Relaxed point defects in CaBiSn2 (Cmcm)

Each is one defect in a periodic cell, named by the atoms that it adds and removes. Nearby atoms may have rearranged, and its site needn't be the most stable one. Unless it was free, the lattice is the bulk crystal's, which may come from another functional.

One Bi vacancy (Bi11Ca12Sn24), relaxed in r2SCAN+rVV10:
47
Lattice="9.0922 0 -4.4115 -2.2731 -11.4121 0 -4.5461 -22.8242 -13.2346" pbc="T T T"
Ca 2.291 -24.677 -16.553
Sn -2.268 -30.141 -14.321
Sn -2.248 -27.277 -14.319
Sn 2.346 -27.291 -14.349
Bi -0.002 -24.104 -14.343
Ca 2.299 -21.077 -14.344
Sn 4.525 -18.72 -14.336
Ca 2.426 -24.633 -12.277
Bi -0.031 -21.838 -12.152
Sn -4.604 -29.885 -12.136
Sn -4.519 -27.024 -12.131
Sn 0.051 -26.976 -12.13
Ca -2.288 -24.644 -12.126
Bi 4.554 -21.662 -12.075
Sn 2.233 -18.442 -12.115
Bi -4.539 -23.467 -10.151
Ca -2.301 -21.065 -9.955
Bi 0.093 -24.086 -9.921
Ca 2.219 -21.102 -9.943
Sn -0.016 -18.731 -9.936
Sn 4.511 -18.703 -9.918
Sn 0.062 -15.867 -9.937
Sn 4.61 -15.823 -9.929
Ca -0.132 -13.169 -7.862
Bi 6.814 -10.244 -7.777
Sn -2.301 -18.475 -7.699
Sn 2.205 -18.418 -7.732
Sn -2.228 -15.634 -7.72
Sn 2.288 -15.524 -7.728
Bi 2.279 -10.427 -7.71
Ca 4.676 -13.194 -7.568
Sn 0.037 -15.86 -5.523
Bi 2.167 -12.68 -5.51
Bi -2.294 -12.522 -5.513
Ca 0.05 -9.668 -5.495
Ca 4.579 -9.661 -5.486
Sn 2.29 -7.335 -5.512
Sn 6.788 -7.284 -5.518
Sn 6.881 -4.444 -5.498
Sn -2.257 -15.627 -3.309
Bi 2.32 -10.422 -3.298
Sn -0.014 -7.053 -3.319
Sn 4.487 -7.082 -3.303
Sn 4.528 -4.2 -3.304
Ca -0.151 -13.195 -3.166
Ca -0.026 -9.639 -1.097
Bi -2.28 -12.034 -0.868
